Relaxed structures: F-43m NbFeSb(110) on I-42d CuInSe2(101)

3 cells of NbFeSb(110) on 2 of CuInSe2(101), with [001] along [010]; the film is strained by +3.5% and −2.1% in the plane and −0.9% along its normal. The learned potential PET-MAD placed the film on the substrate, for up to three pairs of terminations. DFT then relaxed up to 6 Å on each side of the interface, with the rest of the substrate held and the rest of the film rigid, and the same atoms of each slab alone.

The interface (20 Cu, 33 Fe, 20 In, 33 Nb, 33 Sb and 40 Se atoms), relaxed in r2SCAN+rVV10:
179
Lattice="5.7861 0 0 0 12.9748 0 0 0 61.44" pbc="T T F"
Se 1.385 5.8 6.899
Se 4.278 12.288 6.899
Se 4.601 3.359 8.067
Se 1.708 9.846 8.067
In 3.33 1.174 8.275
In 0.437 7.661 8.275
In 2.916 5.156 8.842
In 0.023 11.643 8.842
Se 1.32 0.78 9.802
Se 4.214 7.267 9.802
Cu 5.642 2.715 10.124
Cu 2.749 9.202 10.124
Se 1.292 4.567 10.837
Se 4.185 11.055 10.837
Cu 2.911 0.029 11.466
Cu 0.018 6.517 11.466
Se 4.328 1.921 11.993
Se 1.435 8.408 11.993
In 2.893 3.944 12.788
In 0 10.431 12.788
Se 4.514 5.888 13.435
Se 1.621 12.376 13.435
In 0 1.345 14.083
In 2.893 7.833 14.083
Se 1.446 3.368 14.886
Se 4.34 9.855 14.886
Cu 0 5.234 15.377
Cu 2.893 11.721 15.377
Se 4.165 0.691 16.025
Se 1.272 7.178 16.025
Cu 2.893 2.635 16.672
Cu 0 9.123 16.672
Se 4.34 4.502 17.163
Se 1.446 10.989 17.163
In 0 0.037 17.967
In 2.893 6.524 17.967
Se 1.621 1.981 18.614
Se 4.514 8.469 18.614
In 0 3.926 19.262
In 2.893 10.413 19.262
Se 1.446 5.948 20.065
Se 4.34 12.435 20.065
Cu 2.893 1.327 20.556
Cu 0 7.814 20.556
Se 4.165 3.271 21.204
Se 1.272 9.759 21.204
Cu 2.893 5.216 21.851
Cu 0 11.703 21.851
Se 1.446 0.595 22.342
Se 4.34 7.082 22.342
In 0 2.617 23.146
In 2.893 9.104 23.146
Se 1.621 4.561 23.793
Se 4.514 11.049 23.793
In 2.893 0.018 24.44
In 0 6.506 24.44
Se 4.34 2.041 25.244
Se 1.446 8.528 25.244
Cu 2.893 3.907 25.735
Cu 0 10.395 25.735
Se 4.165 5.851 26.383
Se 1.272 12.339 26.383
Cu 0.035 1.355 26.974
Cu 2.763 7.68 27.123
Se 1.472 3.158 27.504
Se 4.325 9.525 27.466
In 3.113 11.716 28.142
In 5.767 5.079 28.351
Se 4.489 0.801 28.881
Se 1.637 7.01 29.187
In 0.043 9.013 29.531
In 2.128 1.946 29.905
Se 3.79 4.428 30.02
Se 1.408 11.17 30.054
Cu 0.26 0.296 30.739
Cu 2.975 6.339 31.316
Cu 2.967 10.443 31.615
Se 4.431 8.456 31.74
Se 4.238 12.651 32.105
Cu 3.891 4.024 32.247
Sb 1.562 1.964 33.533
Sb 1.513 6.217 33.516
Nb 4.417 6.269 33.649
Nb 4.412 1.873 33.716
Fe 0.017 4.078 33.696
Fe 0.014 8.373 33.737
Sb 1.495 10.525 33.687
Nb 4.423 10.483 33.726
Fe 0.118 12.719 33.72
Fe 3.042 1.89 35.694
Nb 1.503 4.072 35.659
Sb 4.385 4.072 35.734
Fe 2.999 6.218 35.667
Nb 1.516 8.352 35.686
Fe 3.042 10.54 35.727
Nb 1.565 12.743 35.678
Sb 4.393 8.364 35.783
Sb 4.446 12.691 35.773
Sb 1.544 1.903 37.777
Nb 4.451 1.899 37.8
Fe 0.108 4.06 37.785
Sb 1.538 6.21 37.779
Nb 4.441 6.21 37.801
Fe 0.119 8.367 37.803
Sb 1.539 10.543 37.778
Nb 4.449 10.54 37.813
Fe 0.128 12.714 37.806
Fe 3.014 1.892 39.861
Nb 1.552 4.054 39.862
Sb 4.43 4.056 39.862
Fe 3.014 6.217 39.861
Nb 1.552 8.379 39.862
Sb 4.43 8.38 39.862
Fe 3.014 10.542 39.861
Nb 1.552 12.704 39.862
Sb 4.43 12.705 39.862
Sb 1.537 1.893 41.933
Nb 4.445 1.891 41.934
Fe 0.121 4.054 41.932
Sb 1.537 6.218 41.933
Nb 4.445 6.216 41.934
Fe 0.121 8.379 41.932
Sb 1.537 10.543 41.933
Nb 4.445 10.541 41.934
Fe 0.121 12.704 41.932
Fe 3.014 1.892 44.004
Nb 1.552 4.054 44.005
Sb 4.43 4.056 44.004
Fe 3.014 6.217 44.004
Nb 1.552 8.379 44.005
Sb 4.43 8.38 44.004
Fe 3.014 10.542 44.004
Nb 1.552 12.704 44.005
Sb 4.43 12.705 44.004
Sb 1.537 1.893 46.076
Nb 4.445 1.891 46.076
Fe 0.121 4.054 46.075
Sb 1.537 6.218 46.076
Nb 4.445 6.216 46.076
Fe 0.121 8.379 46.075
Sb 1.537 10.543 46.076
Nb 4.445 10.541 46.076
Fe 0.121 12.704 46.075
Fe 3.014 1.892 48.146
Nb 1.552 4.054 48.147
Sb 4.43 4.056 48.147
Fe 3.014 6.217 48.146
Nb 1.552 8.379 48.147
Sb 4.43 8.38 48.147
Fe 3.014 10.542 48.146
Nb 1.552 12.704 48.147
Sb 4.43 12.705 48.147
Sb 1.544 1.893 50.244
Nb 4.454 1.894 50.191
Fe 0.131 4.053 50.189
Sb 1.544 6.218 50.244
Nb 4.454 6.219 50.191
Fe 0.131 8.378 50.189
Sb 1.544 10.543 50.244
Nb 4.454 10.544 50.191
Fe 0.131 12.703 50.189
Sb 4.419 4.057 52.23
Sb 4.419 8.382 52.23
Sb 4.419 12.707 52.23
Fe 3.07 1.893 52.292
Fe 3.07 6.218 52.292
Fe 3.07 10.543 52.292
Nb 1.538 4.056 52.367
Nb 1.538 8.381 52.367
Nb 1.538 12.706 52.367
Nb 4.478 1.895 54.221
Fe 0.119 4.054 54.196
Nb 4.478 6.22 54.221
Fe 0.119 8.379 54.196
Nb 4.478 10.545 54.221
Fe 0.119 12.704 54.196
Sb 1.608 1.892 54.544
Sb 1.608 6.217 54.544
Sb 1.608 10.541 54.544

The strained slab of F-43m NbFeSb(110) alone (33 Fe, 33 Nb and 33 Sb atoms), relaxed in r2SCAN+rVV10:
99
Lattice="5.7861 0 0 0 12.9748 0 0 0 34.56" pbc="T T F"
Sb 1.61 1.86 6.731
Sb 1.61 6.185 6.731
Sb 1.61 10.51 6.731
Nb 4.446 1.86 7.082
Fe 0.075 4.023 7.077
Nb 4.446 6.185 7.082
Fe 0.076 8.348 7.078
Nb 4.446 10.51 7.082
Fe 0.075 12.672 7.077
Nb 1.448 4.023 8.922
Nb 1.448 8.348 8.922
Nb 1.448 12.672 8.922
Fe 3.015 1.86 8.965
Fe 3.015 6.185 8.965
Fe 3.015 10.51 8.965
Sb 4.345 4.023 9.055
Sb 4.345 8.348 9.055
Sb 4.345 12.673 9.055
Sb 1.509 1.86 11.047
Sb 1.509 6.185 11.047
Sb 1.509 10.51 11.047
Nb 4.416 1.86 11.087
Fe 0.08 4.022 11.081
Nb 4.416 6.185 11.087
Fe 0.08 8.347 11.081
Nb 4.416 10.51 11.087
Fe 0.08 12.672 11.081
Fe 2.978 1.86 13.138
Nb 1.515 4.022 13.139
Sb 4.393 4.023 13.139
Fe 2.978 6.185 13.138
Nb 1.515 8.347 13.139
Sb 4.393 8.348 13.139
Fe 2.978 10.51 13.138
Nb 1.515 12.672 13.139
Sb 4.393 12.673 13.139
Sb 1.5 1.861 15.21
Nb 4.408 1.859 15.211
Fe 0.085 4.022 15.21
Sb 1.5 6.186 15.21
Nb 4.408 6.184 15.211
Fe 0.085 8.347 15.21
Sb 1.5 10.511 15.21
Nb 4.408 10.509 15.211
Fe 0.085 12.672 15.21
Fe 2.978 1.86 17.281
Nb 1.515 4.022 17.282
Sb 4.393 4.023 17.281
Fe 2.978 6.185 17.281
Nb 1.515 8.347 17.282
Sb 4.393 8.348 17.281
Fe 2.978 10.51 17.281
Nb 1.515 12.672 17.282
Sb 4.393 12.673 17.281
Sb 1.5 1.861 19.353
Nb 4.408 1.859 19.353
Fe 0.085 4.022 19.352
Sb 1.5 6.186 19.353
Nb 4.408 6.184 19.353
Fe 0.085 8.347 19.352
Sb 1.5 10.511 19.353
Nb 4.408 10.509 19.353
Fe 0.085 12.672 19.352
Fe 2.978 1.86 21.424
Nb 1.515 4.022 21.425
Sb 4.393 4.023 21.424
Fe 2.978 6.185 21.424
Nb 1.515 8.347 21.425
Sb 4.393 8.348 21.424
Fe 2.978 10.51 21.424
Nb 1.515 12.672 21.425
Sb 4.393 12.673 21.424
Sb 1.508 1.861 23.521
Nb 4.417 1.862 23.468
Fe 0.094 4.021 23.466
Sb 1.508 6.185 23.521
Nb 4.417 6.187 23.468
Fe 0.094 8.346 23.466
Sb 1.508 10.51 23.521
Nb 4.417 10.512 23.468
Fe 0.094 12.671 23.466
Sb 4.383 4.024 25.507
Sb 4.383 8.349 25.507
Sb 4.383 12.674 25.507
Fe 3.034 1.861 25.57
Nb 1.502 4.024 25.644
Fe 3.034 6.186 25.57
Nb 1.502 8.349 25.644
Fe 3.034 10.511 25.57
Nb 1.502 12.674 25.644
Nb 4.441 1.863 27.498
Fe 0.083 4.022 27.473
Nb 4.441 6.188 27.498
Fe 0.083 8.347 27.473
Nb 4.441 10.513 27.498
Fe 0.083 12.672 27.473
Sb 1.572 1.859 27.821
Sb 1.572 6.184 27.821
Sb 1.572 10.509 27.821

The interface (20 Cu, 33 Fe, 20 In, 33 Nb, 33 Sb and 40 Se atoms), relaxed in r2SCAN+rVV10:
179
Lattice="5.7861 0 0 0 12.9748 0 0 0 61.44" pbc="T T F"
Se 1.609 2.059 6.922
Se 4.502 8.546 6.922
Cu 0.001 0.68 7.696
Cu 2.894 7.167 7.696
Cu 0.295 3.376 8.29
Cu 3.188 9.863 8.29
Se 1.304 5.729 8.47
Se 4.197 12.217 8.47
In 2.775 1.387 9.114
In 5.669 7.874 9.114
Se 4.431 3.284 9.928
Se 1.538 9.772 9.928
In 2.871 5.309 10.518
In 5.764 11.796 10.518
Se 1.455 0.802 11.32
Se 4.348 7.289 11.32
Cu 0 2.654 11.812
Cu 2.893 9.141 11.812
Se 1.272 4.598 12.459
Se 4.165 11.085 12.459
Cu 2.893 0.055 13.107
Cu 0 6.542 13.107
Se 4.34 1.922 13.598
Se 1.446 8.409 13.598
In 2.893 3.944 14.401
In 0 10.431 14.401
Se 4.514 5.888 15.049
Se 1.621 12.376 15.049
In 0 1.345 15.696
In 2.893 7.833 15.696
Se 1.446 3.368 16.5
Se 4.34 9.855 16.5
Cu 0 5.234 16.991
Cu 2.893 11.721 16.991
Se 4.165 0.691 17.638
Se 1.272 7.178 17.638
Cu 2.893 2.635 18.285
Cu 0 9.123 18.285
Se 4.34 4.502 18.776
Se 1.446 10.989 18.776
In 0 0.037 19.58
In 2.893 6.524 19.58
Se 1.621 1.981 20.227
Se 4.514 8.469 20.227
In 0 3.926 20.875
In 2.893 10.413 20.875
Se 1.446 5.948 21.679
Se 4.34 12.435 21.679
Cu 2.893 1.327 22.17
Cu 0 7.814 22.17
Se 4.165 3.271 22.817
Se 1.272 9.759 22.817
Cu 2.893 5.216 23.464
Cu 0 11.703 23.464
Se 1.446 0.595 23.955
Se 4.34 7.082 23.955
In 0 2.617 24.759
In 2.893 9.104 24.759
Se 1.621 4.561 25.406
Se 4.514 11.049 25.406
In 2.893 0.018 26.054
In 0 6.506 26.054
Se 1.369 8.598 26.792
Se 4.434 1.949 26.903
Cu 2.975 3.801 27.229
Cu 5.753 10.492 27.448
Se 4.099 5.82 27.896
Se 1.349 12.35 28.104
Cu 2.958 7.889 28.41
Cu 5.706 1.208 28.899
Se 1.508 3.059 28.97
Se 4.347 9.626 29.212
In 0.169 5.176 29.569
In 2.844 11.601 30.247
Se 1.736 7.057 30.266
Se 4.213 0.969 30.868
In 5.624 8.534 31.332
In 2.539 3.208 31.377
Se 0.402 11.585 31.508
Se 5.111 4.157 31.899
Nb 5.333 1.393 33.405
Fe 1.039 3.604 33.529
Sb 2.41 5.952 33.515
Sb 2.543 10.11 33.568
Fe 0.919 12.404 33.647
Sb 2.346 1.432 33.734
Nb 5.258 5.982 33.733
Nb 5.403 10.175 33.721
Fe 0.852 8.08 33.77
Fe 3.932 1.52 35.613
Sb 5.339 3.65 35.613
Nb 2.453 3.72 35.61
Fe 3.901 5.818 35.685
Nb 2.357 8.004 35.69
Fe 3.886 10.201 35.743
Nb 2.43 12.26 35.701
Sb 5.299 12.354 35.706
Sb 5.228 8.038 35.797
Sb 2.446 1.528 37.724
Nb 5.343 1.53 37.75
Fe 0.996 3.666 37.731
Sb 2.416 5.831 37.76
Nb 5.326 5.816 37.76
Fe 0.997 7.995 37.784
Sb 2.405 10.151 37.787
Nb 5.318 10.186 37.788
Fe 1.016 12.341 37.763
Fe 3.9 1.515 39.83
Nb 2.437 3.677 39.831
Sb 5.315 3.679 39.831
Fe 3.9 5.84 39.83
Nb 2.437 8.002 39.831
Sb 5.315 8.004 39.831
Fe 3.9 10.165 39.83
Nb 2.437 12.327 39.831
Sb 5.315 12.329 39.831
Sb 2.422 1.516 41.902
Nb 5.33 1.515 41.903
Fe 1.007 3.678 41.902
Sb 2.422 5.841 41.902
Nb 5.33 5.84 41.903
Fe 1.007 8.003 41.902
Sb 2.422 10.166 41.902
Nb 5.33 10.165 41.903
Fe 1.007 12.328 41.902
Fe 3.9 1.515 43.973
Nb 2.437 3.677 43.974
Sb 5.315 3.679 43.973
Fe 3.9 5.84 43.973
Nb 2.437 8.002 43.974
Sb 5.315 8.004 43.973
Fe 3.9 10.165 43.973
Nb 2.437 12.327 43.974
Sb 5.315 12.329 43.973
Sb 2.422 1.516 46.045
Nb 5.33 1.515 46.045
Fe 1.007 3.678 46.044
Sb 2.422 5.841 46.045
Nb 5.33 5.84 46.045
Fe 1.007 8.003 46.044
Sb 2.422 10.166 46.045
Nb 5.33 10.165 46.045
Fe 1.007 12.328 46.044
Fe 3.9 1.515 48.116
Nb 2.437 3.677 48.117
Sb 5.315 3.679 48.116
Fe 3.9 5.84 48.116
Nb 2.437 8.002 48.117
Sb 5.315 8.004 48.116
Fe 3.9 10.165 48.116
Nb 2.437 12.327 48.117
Sb 5.315 12.329 48.116
Sb 2.43 1.516 50.213
Nb 5.34 1.518 50.16
Fe 1.016 3.677 50.158
Sb 2.43 5.841 50.213
Nb 5.34 5.843 50.16
Fe 1.016 8.002 50.158
Sb 2.43 10.166 50.213
Nb 5.34 10.168 50.16
Fe 1.016 12.327 50.158
Sb 5.305 3.68 52.199
Sb 5.305 8.005 52.199
Sb 5.305 12.33 52.199
Fe 3.956 1.516 52.261
Nb 2.424 3.679 52.336
Fe 3.956 5.841 52.261
Nb 2.424 8.004 52.336
Fe 3.956 10.166 52.261
Nb 2.424 12.329 52.336
Nb 5.363 1.518 54.19
Fe 1.005 3.677 54.165
Nb 5.363 5.843 54.19
Fe 1.005 8.002 54.165
Nb 5.363 10.168 54.19
Fe 1.005 12.327 54.165
Sb 2.494 1.515 54.513
Sb 2.494 5.84 54.513
Sb 2.494 10.165 54.513
